Relaxed point defects in Ba3InScO5Cu2Te2 (C2/m)

Each is one defect in a periodic cell, named by the atoms that it adds and removes. Nearby atoms may have rearranged, and its site needn't be the most stable one. Unless it was free, the lattice is the bulk crystal's, which may come from another functional.

Sc in place of one Te atom (Ba18Cu12In6O30Sc7Te11, charge +3), loosely relaxed in r2SCAN:
84
Lattice="1.1562 -4.2683 -8.45 -1.1562 -8.5367 8.45 -14.6753 -6.4025 -0.1014" pbc="T T T"
O -1.434 -6.407 -6.581
Sc -1.111 -4.28 -6.538
O 0.802 -4.297 -6.251
In -11.819 -10.678 -6.077
O -11.601 -8.542 -6.06
Te -8.369 -10.679 -5.228
Cu -6.756 -8.485 -5.004
Ba -3.329 -6.398 -4.723
O -1.651 -8.529 -4.485
O -1.724 -4.263 -4.516
Ba 0.517 -6.421 -4.159
O -11.853 -10.68 -3.891
Ba -10.351 -12.903 -3.689
Ba -10.351 -8.47 -3.707
Cu -6.906 -6.337 -3.401
Te -5.449 -8.531 -2.783
Te -5.408 -4.263 -2.835
Sc -7.18 -10.705 -2.625
O -1.973 -6.403 -2.376
O -1.971 -10.679 -2.33
In -1.728 -8.537 -2.308
In -1.781 -4.255 -2.337
O -14.367 -14.96 -2.066
O 0.272 -4.235 -2.053
Sc -12.502 -10.663 -1.889
Sc -12.451 -14.965 -1.846
O -12.177 -12.8 -1.823
O -12.141 -8.536 -1.818
Te -8.712 -14.926 -1.462
Te -8.785 -6.401 -1.491
Cu -7.442 -8.591 -0.957
Cu -7.225 -4.192 -0.952
Cu -7.329 -12.853 -0.899
Ba -3.832 -6.389 -0.451
Ba -3.868 -10.684 -0.414
Ba -3.933 -2.139 -0.438
O -2.29 -12.818 -0.206
O -2.301 -8.537 -0.213
O -2.284 -4.254 -0.215
Ba -14.682 -17.077 -0.022
Ba -14.66 -12.805 -0.028
Ba -0.014 -2.131 0.07
O -12.389 -10.656 0.213
Cu -7.594 -10.702 0.198
Cu -6.968 -6.378 0.157
O -12.382 -14.948 0.252
O -12.413 -6.405 0.271
Ba -10.764 -12.789 0.44
Ba -10.784 -17.09 0.506
Ba -10.773 -8.533 0.476
Cu -7.493 -14.954 0.827
Te -6.154 -8.548 1.347
Te -6.127 -12.759 1.364
Te -6.071 -4.295 1.434
O -2.554 -10.67 1.869
Sc -2.241 -8.535 1.902
O -2.532 -6.398 1.868
Sc -2.245 -4.258 1.899
O -0.328 -8.538 2.127
O -0.329 -4.231 2.125
In -12.948 -14.932 2.339
O -12.736 -12.796 2.347
In -12.946 -10.668 2.325
O -12.715 -8.538 2.386
Cu -7.184 -6.413 2.497
Te -9.301 -10.672 2.695
Te -9.334 -14.954 2.789
Cu -7.871 -12.814 3.339
Cu -7.898 -8.612 3.384
Ba -4.494 -10.67 3.708
Ba -4.343 -6.406 3.775
O -2.81 -8.548 3.954
Ba -15.204 -12.804 4.197
Ba -0.646 -10.652 4.278
O -13.083 -14.902 4.523
O -13.104 -10.703 4.522
Ba -11.39 -12.783 4.685
Cu -8.107 -10.74 4.991
Te -6.583 -8.577 5.624
O -3.194 -10.663 6.073
In -2.892 -8.551 6.142
O -15.522 -14.955 6.357
Sc -13.608 -14.923 6.6
O -13.294 -12.81 6.633

Sc in place of one Te atom (Ba18Cu12In6O30Sc7Te11, charge -1, atomic moments summing to 1.3 μB), loosely relaxed in r2SCAN:
84
Lattice="1.1562 -4.2683 -8.45 -1.1562 -8.5367 8.45 -14.6753 -6.4025 -0.1014" pbc="T T T"
O -1.287 -6.419 -6.604
Sc -0.971 -4.275 -6.578
O -13.719 -10.675 -6.431
In -11.433 -10.681 -6.166
Cu -6.772 -8.582 -4.895
Ba -3.29 -6.406 -4.762
O -1.691 -8.558 -4.55
O -1.593 -4.278 -4.551
Ba -13.999 -12.749 -4.379
Ba -14.002 -8.604 -4.378
O -11.979 -10.687 -3.928
Ba -10.232 -8.572 -3.856
Ba -10.239 -12.783 -3.83
Cu -6.882 -10.686 -3.47
Cu -6.824 -6.374 -3.434
Te -5.377 -4.268 -2.851
Te -5.339 -8.516 -2.767
O -1.975 -10.67 -2.401
In -1.765 -8.531 -2.371
O -2 -6.396 -2.396
In -1.743 -4.273 -2.367
O -14.372 -14.912 -2.214
O -14.379 -10.71 -2.118
Sc -12.448 -14.923 -1.971
O -12.164 -8.551 -1.952
O -12.121 -12.817 -1.913
Sc -12.449 -10.697 -1.941
Te -8.755 -6.414 -1.558
Te -8.693 -14.92 -1.508
Te -8.691 -10.682 -1.503
Cu -7.205 -12.789 -0.893
Cu -7.234 -8.578 -0.903
Cu -7.232 -4.25 -0.935
Ba -3.951 -6.391 -0.468
Ba -3.864 -10.673 -0.449
Ba -3.88 -2.168 -0.429
O -2.171 -12.821 -0.239
O -2.263 -8.513 -0.245
O -2.284 -4.298 -0.242
Ba -14.628 -17.151 -0.06
Ba -14.626 -8.479 -0.067
O -12.562 -6.404 0.008
Ba -0.025 -6.415 -0.027
O -12.418 -14.916 0.144
O -12.383 -10.698 0.168
Ba -10.874 -8.555 0.335
Ba -10.872 -17.063 0.352
Ba -10.725 -12.797 0.393
Cu -7.349 -6.412 0.536
Cu -7.462 -14.91 0.76
Cu -7.464 -10.692 0.786
Te -5.984 -12.813 1.396
Te -6.149 -4.297 1.443
Te -6.122 -8.519 1.451
O -2.448 -10.669 1.834
O -2.655 -6.404 1.828
Sc -2.265 -8.502 1.871
Sc -2.256 -4.311 1.869
O -0.355 -8.342 2.136
O -0.347 -4.475 2.111
O -12.89 -16.98 2.256
In -12.958 -14.888 2.271
O -12.582 -12.802 2.31
In -12.957 -10.721 2.277
O -12.901 -8.636 2.259
Sc -9.037 -6.458 2.555
Te -9.251 -14.983 2.748
Te -9.234 -10.56 2.77
Cu -7.832 -12.796 3.315
Cu -7.799 -8.499 3.589
Ba -4.447 -10.69 3.682
Ba -4.565 -6.403 3.709
O -2.898 -8.527 3.877
Ba -0.644 -6.399 4.255
O -12.965 -14.929 4.439
O -13.009 -10.67 4.463
Ba -11.332 -12.79 4.652
Cu -7.968 -10.68 5.055
Te -6.422 -8.581 5.732
O -3.157 -10.696 6.055
In -2.939 -8.556 6.056
O -0.862 -8.541 6.202
Sc -13.621 -14.942 6.428
O -13.327 -12.788 6.502

Sc in place of one Te atom (Ba18Cu12In6O30Sc7Te11, charge -3), loosely relaxed in r2SCAN:
84
Lattice="1.1562 -4.2683 -8.45 -1.1562 -8.5367 8.45 -14.6753 -6.4025 -0.1014" pbc="T T T"
O -1.196 -6.414 -6.573
Sc -0.936 -4.248 -6.556
O -13.691 -10.597 -6.397
In -11.434 -10.741 -6.134
Cu -7.201 -9.01 -5.619
Ba -3.296 -6.394 -4.767
O -1.665 -8.558 -4.557
O -1.582 -4.269 -4.547
Ba -14.03 -12.77 -4.375
Ba -13.98 -8.6 -4.335
O -11.984 -10.701 -3.891
Ba -10.171 -8.567 -3.871
Ba -10.265 -12.799 -3.74
Cu -7.204 -10.456 -3.674
Cu -6.7 -6.347 -3.464
Te -5.309 -4.207 -2.859
Te -5.361 -8.533 -2.846
O -1.964 -10.659 -2.38
In -1.794 -8.532 -2.369
O -2.011 -6.399 -2.403
In -1.742 -4.281 -2.364
O -1.864 -2.166 -2.369
O -14.375 -14.919 -2.218
O -14.375 -10.782 -2.113
O -12.226 -8.544 -1.972
Sc -12.447 -14.953 -1.939
O -12.126 -12.835 -1.88
Sc -12.453 -10.707 -1.92
Te -8.622 -6.404 -1.655
Te -8.627 -14.925 -1.504
Te -8.687 -10.691 -1.493
Cu -7.201 -8.576 -0.956
Cu -7.156 -12.786 -0.901
Cu -7.139 -4.231 -0.936
Ba -3.998 -6.412 -0.476
Ba -3.89 -10.601 -0.431
Ba -3.797 -2.189 -0.367
O -2.102 -12.797 -0.195
O -2.231 -8.495 -0.216
O -2.241 -4.327 -0.236
Ba -14.626 -8.476 -0.064
Ba -14.594 -17.149 -0.027
O -12.584 -6.401 -0.014
Ba -0.038 -6.43 -0.026
O -12.44 -14.926 0.154
O -12.378 -10.678 0.178
Ba -10.866 -8.476 0.21
Ba -10.762 -17.138 0.411
Ba -10.701 -12.809 0.415
Cu -7.392 -14.911 0.783
Cu -7.456 -10.639 0.779
Cu -7.893 -6.01 0.77
Te -5.975 -12.749 1.417
Te -5.942 -4.219 1.39
Te -6.222 -8.432 1.475
O -2.449 -10.654 1.849
O -2.661 -6.422 1.84
Sc -2.241 -8.499 1.889
Sc -2.247 -4.346 1.872
O -0.34 -4.57 2.117
O -0.33 -8.37 2.172
O -12.81 -16.993 2.284
In -12.924 -14.897 2.275
O -12.556 -12.806 2.311
In -12.946 -10.724 2.284
O -13.078 -8.653 2.256
Sc -9.308 -7.165 2.549
Te -9.176 -14.936 2.734
Te -9.348 -10.394 2.68
Cu -7.786 -12.768 3.33
Ba -4.441 -10.658 3.686
Ba -4.61 -6.402 3.726
O -2.89 -8.513 3.883
Cu -7.624 -8.391 3.923
Ba -0.664 -6.388 4.272
O -12.944 -14.909 4.435
O -13.007 -10.674 4.484
Ba -11.298 -12.778 4.65
Cu -8.09 -10.732 4.918
Te -6.185 -8.659 5.887
In -2.967 -8.545 6.077
O -0.87 -8.481 6.181
Sc -13.632 -14.904 6.404
O -13.313 -12.79 6.506

Sc in place of one Te atom (Ba18Cu12In6O30Sc7Te11, charge +2, atomic moments summing to 0.6 μB), loosely relaxed in r2SCAN:
84
Lattice="1.1562 -4.2683 -8.45 -1.1562 -8.5367 8.45 -14.6753 -6.4025 -0.1014" pbc="T T T"
O -1.431 -6.406 -6.58
Sc -1.118 -4.278 -6.545
O 0.798 -4.291 -6.293
In -11.819 -10.681 -6.102
O -11.605 -8.543 -6.079
Te -8.394 -10.677 -5.328
Cu -6.758 -8.491 -5.004
Ba -3.34 -6.396 -4.714
O -1.636 -8.525 -4.488
O -1.709 -4.264 -4.512
Ba 0.532 -6.414 -4.163
O -11.937 -10.681 -3.929
Ba -10.332 -12.859 -3.703
Ba -10.34 -8.509 -3.707
Cu -6.874 -6.364 -3.422
Te -5.44 -8.536 -2.794
Te -5.403 -4.262 -2.836
Sc -7.377 -10.697 -2.586
O -1.962 -6.403 -2.375
O -1.967 -10.678 -2.318
In -1.733 -8.537 -2.308
In -1.771 -4.257 -2.332
O -14.367 -14.968 -2.07
O -14.396 -10.639 -2.127
Sc -12.447 -14.963 -1.855
Sc -12.48 -10.669 -1.895
O -12.188 -12.808 -1.833
O -12.156 -8.537 -1.828
Te -8.715 -14.914 -1.461
Te -8.764 -6.422 -1.509
Cu -7.236 -4.198 -0.966
Cu -7.268 -12.874 -0.868
Cu -7.364 -8.59 -0.904
Ba -3.847 -6.392 -0.452
Ba -3.915 -10.677 -0.424
Ba -3.945 -2.138 -0.445
O -2.306 -12.812 -0.208
O -2.301 -8.54 -0.21
O -2.289 -4.255 -0.215
Ba -14.648 -12.803 -0.029
Ba -14.673 -8.539 -0.034
Ba -0.011 -10.676 0.076
O -12.377 -14.945 0.244
O -12.39 -10.666 0.215
Cu -7.593 -10.716 0.247
Cu -6.993 -6.369 0.195
O -12.406 -6.411 0.252
Ba -10.745 -12.779 0.431
Ba -10.774 -17.092 0.483
Ba -10.751 -8.553 0.456
Cu -7.513 -14.959 0.841
Te -6.109 -12.774 1.406
Te -6.119 -8.526 1.395
Te -6.068 -4.288 1.432
O -2.563 -10.668 1.866
Sc -2.244 -8.535 1.902
O -2.523 -6.397 1.871
Sc -2.243 -4.258 1.896
O -0.328 -8.54 2.122
O -0.325 -4.234 2.115
In -12.943 -14.938 2.333
O -12.735 -12.8 2.347
In -12.939 -10.668 2.326
O -12.72 -8.54 2.368
Cu -7.177 -6.399 2.546
Te -9.296 -10.669 2.713
Te -9.343 -14.954 2.784
Cu -7.882 -12.808 3.363
Cu -7.918 -8.584 3.418
Ba -4.505 -10.669 3.718
Ba -4.35 -6.404 3.785
O -2.8 -8.548 3.956
Ba -15.196 -12.805 4.189
Ba -0.637 -10.663 4.269
O -13.083 -14.907 4.516
O -13.1 -10.704 4.518
Ba -11.374 -12.787 4.687
Cu -8.072 -10.699 5.019
Te -6.592 -8.543 5.633
O -3.19 -10.665 6.074
In -2.898 -8.55 6.143
O -15.524 -14.953 6.354
Sc -13.606 -14.929 6.59
O -13.293 -12.814 6.618

Sc in place of one Te atom (Ba18Cu12In6O30Sc7Te11, charge -2, atomic moments summing to 0.7 μB), loosely relaxed in r2SCAN:
84
Lattice="1.1562 -4.2683 -8.45 -1.1562 -8.5367 8.45 -14.6753 -6.4025 -0.1014" pbc="T T T"
O -1.213 -6.393 -6.595
Sc -0.959 -4.238 -6.562
O -13.712 -10.627 -6.38
In -11.432 -10.738 -6.151
Cu -7.097 -8.963 -5.616
Ba -3.307 -6.372 -4.756
O -1.685 -8.542 -4.555
O -1.622 -4.252 -4.559
Ba -14.024 -12.779 -4.405
Ba -13.975 -8.612 -4.331
O -11.936 -10.724 -3.913
Ba -10.17 -8.59 -3.85
Ba -10.215 -12.809 -3.781
Cu -7.238 -10.619 -3.772
Cu -6.865 -6.312 -3.247
Te -5.506 -8.547 -2.915
Te -5.32 -4.217 -2.865
O -1.999 -10.638 -2.402
In -1.751 -8.52 -2.375
O -2.041 -6.402 -2.412
In -1.734 -4.277 -2.383
O -14.356 -14.918 -2.202
O -14.364 -10.836 -2.211
Sc -12.451 -10.758 -1.953
O -12.232 -8.579 -1.974
Sc -12.426 -14.954 -1.933
O -12.085 -12.855 -1.89
Te -8.711 -10.726 -1.502
Te -8.633 -14.937 -1.435
Te -8.741 -6.441 -1.335
Cu -7.244 -8.633 -0.96
Cu -7.128 -4.237 -0.971
Cu -7.152 -12.791 -0.893
Ba -3.899 -10.588 -0.46
Ba -3.98 -6.406 -0.518
Ba -3.769 -2.123 -0.435
O -2.208 -4.3 -0.263
O -2.098 -12.77 -0.221
O -2.266 -8.488 -0.246
Ba -14.666 -8.475 -0.064
Ba -14.595 -17.153 -0.028
O -12.644 -6.429 -0.001
Ba -0.034 -6.411 -0.029
O -12.413 -14.932 0.177
O -12.468 -10.762 0.169
Ba -11.018 -8.626 0.271
Ba -10.71 -12.828 0.438
Ba -10.787 -17.098 0.469
Cu -7.46 -10.608 0.751
Cu -7.403 -14.863 0.865
Cu -7.466 -5.924 0.881
Te -5.78 -4.093 1.336
Te -5.958 -12.708 1.408
Te -6.223 -8.378 1.439
O -2.464 -10.634 1.834
O -2.683 -6.405 1.808
Sc -2.245 -8.483 1.876
Sc -2.279 -4.324 1.856
O -0.372 -4.551 2.143
O -13.015 -8.686 2.246
O -0.334 -8.339 2.161
O -12.832 -16.999 2.301
In -12.934 -14.902 2.3
In -12.982 -10.763 2.309
Sc -9.229 -7.14 2.273
O -12.544 -12.821 2.356
Te -9.278 -10.47 2.735
Te -9.167 -14.938 2.84
Cu -7.799 -12.715 3.333
Ba -4.441 -10.635 3.683
Ba -4.614 -6.367 3.706
Cu -7.667 -8.489 3.773
O -2.905 -8.483 3.864
Ba -0.671 -6.385 4.269
O -12.911 -14.935 4.462
O -12.996 -10.701 4.493
Ba -11.294 -12.803 4.709
Cu -8 -10.673 5.049
Te -6.271 -8.608 5.817
O -3.017 -10.682 6.051
In -2.944 -8.518 6.05
O -0.857 -8.468 6.153
Sc -13.626 -14.917 6.429
O -13.292 -12.802 6.543

Sc in place of one Ba atom (Ba17Cu12In6O30Sc7Te12, charge +1), loosely relaxed in r2SCAN:
84
Lattice="1.1562 -4.2683 -8.45 -1.1562 -8.5367 8.45 -14.6753 -6.4025 -0.1014" pbc="T T T"
O -1.328 -6.413 -6.639
Sc -1.083 -4.274 -6.614
O 0.845 -4.266 -6.337
In -11.755 -10.667 -6.146
O -11.581 -8.505 -6.075
Te -8.11 -10.687 -5.709
Cu -6.657 -8.5 -5.156
Ba -3.347 -6.407 -4.775
O -1.654 -8.551 -4.569
O -1.629 -4.269 -4.568
Ba 0.556 -6.372 -4.244
Ba 0.55 -2.172 -4.223
O -11.845 -10.672 -3.984
Ba -10.136 -12.824 -3.794
Ba -10.131 -8.524 -3.783
Cu -6.875 -10.671 -3.431
Cu -6.851 -6.395 -3.415
Te -5.398 -8.536 -2.864
Te -5.365 -4.262 -2.851
O -1.973 -10.672 -2.434
In -1.733 -8.544 -2.392
O -1.912 -6.409 -2.411
In -1.749 -4.264 -2.393
O -14.312 -15.003 -2.256
O -14.339 -10.678 -2.224
O -12.144 -12.839 -1.967
Sc -12.412 -10.687 -1.962
Sc -12.394 -14.912 -1.924
O -12.145 -8.512 -1.929
Te -8.754 -15.022 -1.555
Te -8.767 -6.31 -1.567
Te -8.68 -10.68 -1.468
Cu -7.275 -8.453 -0.977
Cu -7.248 -12.912 -0.945
Cu -7.199 -4.259 -0.921
Ba -3.937 -10.671 -0.518
Ba -3.941 -6.408 -0.513
Ba -3.917 -2.134 -0.52
O -2.21 -12.8 -0.275
O -2.196 -8.536 -0.268
O -2.202 -4.276 -0.266
Ba -14.67 -8.549 -0.095
Ba -0.046 -6.395 -0.052
Ba -0.04 -10.675 0.038
O -12.432 -14.934 0.169
O -12.42 -10.735 0.172
O -12.42 -6.358 0.179
Ba -10.699 -17.062 0.44
Ba -10.69 -12.826 0.423
Ba -10.714 -8.545 0.422
Cu -7.496 -6.365 0.717
Cu -7.533 -14.939 0.766
Cu -7.52 -10.718 0.855
Te -6.004 -12.821 1.349
Te -6.046 -8.541 1.324
Te -5.996 -4.254 1.357
O -2.485 -10.661 1.803
Sc -2.228 -8.526 1.847
O -2.552 -6.404 1.806
Sc -2.23 -4.278 1.848
O -14.969 -14.859 2.059
O -14.967 -10.761 2.051
In -12.889 -14.924 2.296
In -12.882 -10.698 2.285
O -12.732 -8.567 2.339
O -12.518 -12.817 2.59
Te -9.32 -14.9 2.791
Te -9.353 -10.74 2.812
Cu -7.792 -12.809 3.335
Cu -7.808 -8.623 3.297
Ba -4.507 -10.664 3.661
Ba -4.561 -6.411 3.659
O -2.813 -8.525 3.879
Ba -0.77 -6.404 4.203
O -12.834 -14.711 4.512
O -12.837 -10.906 4.497
Sc -12.015 -12.808 4.675
Cu -8 -10.664 5.038
Te -6.555 -8.536 5.589
O -3.074 -10.663 6.026
In -2.882 -8.534 6.059
O -15.462 -14.869 6.208
O -13.078 -12.798 6.416
Sc -13.542 -14.96 6.539

Sc in place of one Cu atom (Ba18Cu11In6O30Sc7Te12, charge +2), loosely relaxed in r2SCAN:
84
Lattice="1.1562 -4.2683 -8.45 -1.1562 -8.5367 8.45 -14.6753 -6.4025 -0.1014" pbc="T T T"
O -1.37 -6.398 -6.645
Sc -1.078 -4.264 -6.607
O 0.84 -4.257 -6.35
In -11.783 -10.67 -6.15
O -11.528 -8.538 -6.11
Te -8.205 -10.67 -5.539
Cu -6.639 -8.57 -5.13
Ba -3.264 -6.374 -4.747
O -1.645 -8.53 -4.562
O -1.621 -4.263 -4.552
Ba -14.083 -12.804 -4.314
Ba -14.093 -8.542 -4.317
O -11.849 -10.67 -3.977
Ba -10.226 -12.835 -3.756
Ba -10.235 -8.514 -3.754
Cu -6.73 -6.407 -3.493
Cu -6.798 -10.648 -3.314
Te -5.314 -8.532 -2.876
Te -5.352 -4.256 -2.86
O -1.933 -10.672 -2.42
In -1.714 -8.538 -2.386
O -1.91 -6.4 -2.41
In -1.715 -4.262 -2.373
O -14.333 -14.963 -2.193
O -14.334 -10.66 -2.184
Sc -12.415 -14.947 -1.932
O -12.141 -12.81 -1.891
Sc -12.417 -10.672 -1.935
O -12.119 -8.527 -1.884
Te -8.698 -14.941 -1.486
Te -8.721 -10.68 -1.494
Te -8.602 -6.405 -1.465
Cu -7.178 -8.64 -1.012
Cu -7.171 -4.189 -0.972
Cu -7.212 -12.805 -0.946
Ba -3.866 -10.695 -0.53
Ba -3.822 -6.394 -0.528
Ba -3.868 -2.106 -0.525
O -2.231 -12.803 -0.279
O -2.251 -8.543 -0.278
O -2.252 -4.255 -0.267
Ba -14.623 -12.806 -0.093
Ba -14.67 -8.537 -0.095
Ba -0.002 -10.668 0.004
O -12.416 -14.938 0.189
O -12.41 -10.68 0.185
O -12.389 -6.399 0.195
Ba -10.794 -17.051 0.418
Ba -10.754 -12.811 0.427
Ba -10.799 -8.561 0.419
Cu -7.526 -14.825 0.794
Cu -7.534 -10.776 0.784
Sc -7.443 -6.405 0.993
Te -5.963 -8.656 1.342
Te -5.973 -12.796 1.363
Te -5.969 -4.161 1.375
O -2.534 -10.67 1.799
Sc -2.224 -8.542 1.841
O -2.541 -6.402 1.801
Sc -2.225 -4.263 1.85
O -0.31 -8.549 2.108
O -0.31 -4.267 2.104
In -12.927 -14.941 2.303
O -12.705 -12.809 2.328
In -12.926 -10.674 2.296
O -12.698 -8.536 2.331
Te -9.272 -14.959 2.788
Te -9.273 -10.665 2.771
Cu -7.788 -12.801 3.325
Cu -7.795 -8.523 3.3
Ba -4.436 -10.69 3.701
Ba -4.402 -6.409 3.706
O -2.801 -8.544 3.879
Ba -15.211 -12.802 4.134
O -13.006 -14.929 4.483
O -13.017 -10.686 4.471
Ba -11.347 -12.805 4.666
Cu -8.007 -10.661 5.031
Te -6.531 -8.533 5.571
O -3.078 -10.666 6.037
In -2.876 -8.535 6.055
O -15.496 -14.925 6.257
Sc -13.586 -14.928 6.525
O -13.258 -12.81 6.562

Sc in place of one Cu atom (Ba18Cu11In6O30Sc7Te12, charge +1, atomic moments summing to 0.6 μB), relaxed in r2SCAN:
84
Lattice="1.1562 -4.2683 -8.45 -1.1562 -8.5367 8.45 -14.6753 -6.4025 -0.1014" pbc="T T T"
O -1.365 -6.393 -6.642
Sc -1.077 -4.265 -6.605
O 0.842 -4.26 -6.346
In -11.779 -10.671 -6.149
O -11.528 -8.54 -6.115
Te -8.218 -10.674 -5.532
Cu -6.635 -8.576 -5.139
Ba -3.281 -6.369 -4.743
O -1.624 -8.528 -4.557
O -1.618 -4.262 -4.551
Ba -14.093 -12.808 -4.314
Ba 0.575 -2.135 -4.216
O -11.854 -10.672 -3.974
Ba -10.217 -12.835 -3.753
Ba -10.22 -8.514 -3.757
Cu -6.774 -6.399 -3.501
Cu -6.804 -10.646 -3.317
Te -5.336 -8.522 -2.867
Te -5.363 -4.256 -2.854
O -1.942 -10.672 -2.422
In -1.726 -8.54 -2.386
O -1.915 -6.4 -2.404
In -1.722 -4.263 -2.375
O -14.339 -14.965 -2.188
O -14.336 -10.662 -2.184
Sc -12.418 -14.951 -1.934
O -12.145 -12.813 -1.893
Sc -12.416 -10.673 -1.934
O -12.129 -8.53 -1.89
Te -8.695 -14.94 -1.486
Te -8.713 -10.683 -1.472
Te -8.6 -6.406 -1.504
Cu -7.215 -12.808 -0.938
Cu -7.177 -8.643 -0.947
Cu -7.167 -4.179 -0.924
Ba -3.885 -10.695 -0.529
Ba -3.855 -6.397 -0.511
Ba -3.882 -2.106 -0.523
O -2.226 -12.802 -0.276
O -2.245 -8.544 -0.274
O -2.248 -4.256 -0.269
Ba -14.64 -12.809 -0.093
Ba -14.672 -8.535 -0.097
Ba -0.002 -10.668 0.005
O -12.413 -14.944 0.184
O -12.406 -10.676 0.183
O -12.397 -6.4 0.19
Ba -10.774 -17.063 0.41
Ba -10.747 -12.812 0.424
Ba -10.779 -8.549 0.412
Cu -7.451 -14.864 0.777
Cu -7.468 -10.743 0.799
Sc -7.435 -6.401 0.987
Te -5.972 -12.799 1.364
Te -5.936 -8.66 1.377
Te -5.935 -4.145 1.395
O -2.526 -10.675 1.802
Sc -2.234 -8.545 1.844
O -2.53 -6.401 1.803
Sc -2.234 -4.258 1.85
O -0.312 -8.552 2.101
O -0.311 -4.261 2.096
In -12.927 -14.944 2.296
O -12.709 -12.809 2.32
In -12.925 -10.672 2.293
O -12.693 -8.535 2.33
Te -9.261 -14.956 2.746
Te -9.276 -10.666 2.758
Cu -7.791 -12.802 3.318
Cu -7.796 -8.522 3.295
Ba -4.448 -10.692 3.703
Ba -4.442 -6.404 3.673
O -2.787 -8.542 3.885
Ba -15.234 -12.802 4.127
O -13.012 -14.931 4.474
O -13.023 -10.685 4.468
Ba -11.337 -12.807 4.658
Cu -8.016 -10.66 5.024
Te -6.531 -8.537 5.573
O -3.077 -10.665 6.039
In -2.879 -8.531 6.055
O -15.495 -14.922 6.258
Sc -13.58 -14.929 6.519
O -13.264 -12.809 6.554

In in place of one O atom (Ba18Cu12In7O29Sc6Te12, charge +1), loosely relaxed in r2SCAN:
84
Lattice="1.1562 -4.2683 -8.45 -1.1562 -8.5367 8.45 -14.6753 -6.4025 -0.1014" pbc="T T T"
Ba -9.573 -8.633 -7.891
O -1.665 -6.266 -6.742
O 0.75 -4.302 -6.373
In -11.847 -10.681 -6.177
O -11.598 -8.549 -6.107
Te -8.165 -10.863 -5.541
Te -8.038 -6.593 -5.519
Cu -6.583 -8.789 -5.25
Ba -3.399 -6.324 -4.798
O -1.64 -8.468 -4.639
O -1.686 -4.213 -4.594
Ba 0.412 -6.302 -4.298
O -11.899 -10.697 -4.041
Ba -10.223 -13.019 -3.786
Ba -10.197 -8.609 -3.711
Cu -6.884 -10.516 -3.277
Cu -6.797 -6.329 -3.182
Te -5.289 -8.48 -2.948
Te -5.346 -4.178 -2.919
O -2.046 -10.62 -2.533
In -1.762 -8.515 -2.466
O -1.914 -6.385 -2.444
In -1.832 -4.212 -2.441
O -14.347 -15.089 -2.281
Sc -12.498 -10.682 -2.065
O 0.237 -4.279 -2.14
O -12.202 -12.948 -2.019
Sc -12.41 -15.104 -1.92
O -12.229 -8.57 -1.931
Te -8.737 -10.831 -1.455
Te -8.47 -15.051 -1.267
Cu -7.023 -8.945 -1.067
Te -8.452 -6.744 -1.15
Cu -7.117 -12.84 -0.924
Cu -7.051 -4.565 -0.932
Ba -3.897 -10.59 -0.558
Ba -3.931 -6.384 -0.559
O -2.441 -4.178 -0.389
O -2.272 -12.73 -0.337
O -2.161 -8.49 -0.311
Ba -0.035 -6.491 -0.243
Ba -0.255 -1.927 -0.236
Ba -14.649 -17.047 -0.07
O -12.323 -10.749 -0.063
O -12.439 -14.947 0.193
Ba -10.676 -12.952 0.234
O -12.481 -6.474 0.202
Ba -10.756 -8.609 0.389
Cu -7.539 -10.61 0.878
Cu -7.401 -14.716 1.085
Cu -7.412 -6.227 1.195
Te -6 -8.506 1.311
Te -5.884 -4.15 1.339
Te -5.913 -12.629 1.356
O -2.468 -6.323 1.742
Sc -2.426 -4.127 1.709
Sc -2.341 -12.743 1.796
O -2.497 -10.59 1.775
In -13.268 -10.317 1.765
Sc -2.177 -8.467 1.801
O -0.575 -3.602 1.819
O -14.926 -14.85 2.06
In -12.832 -14.966 2.39
O -12.606 -8.472 2.352
Te -9.404 -10.964 2.813
In -12.283 -12.28 2.964
Cu -7.737 -12.993 3.249
Cu -7.831 -8.79 3.156
Ba -4.479 -10.57 3.637
Ba -4.527 -6.355 3.573
O -2.798 -8.445 3.821
Ba -0.602 -10.635 4.183
Ba -0.813 -6.426 4.259
O -12.958 -15.006 4.602
O -12.627 -11.15 4.739
Cu -8.061 -10.59 5.037
Ba -10.889 -13.149 5.352
Te -6.595 -8.448 5.471
O -3.124 -10.586 5.981
In -2.981 -8.458 5.99
O -0.897 -8.417 6.281
Sc -13.648 -14.965 6.539
O -13.216 -12.929 6.777
Ba -5.216 -10.552 7.841
